Relaxed crystal structures

BaSeO4 (I41/a), relaxed in r2SCAN:
{"group": "I4_1/a", "origin": 2, "cell": {"a": 5.418, "c": 12.989}, "sites": [["Ba", "4a", 0, 0.25, 0.125], ["Se", "4b", 0, 0.25, 0.625], ["O", "16f", 0.0879, 0.0135, 0.6956]]}
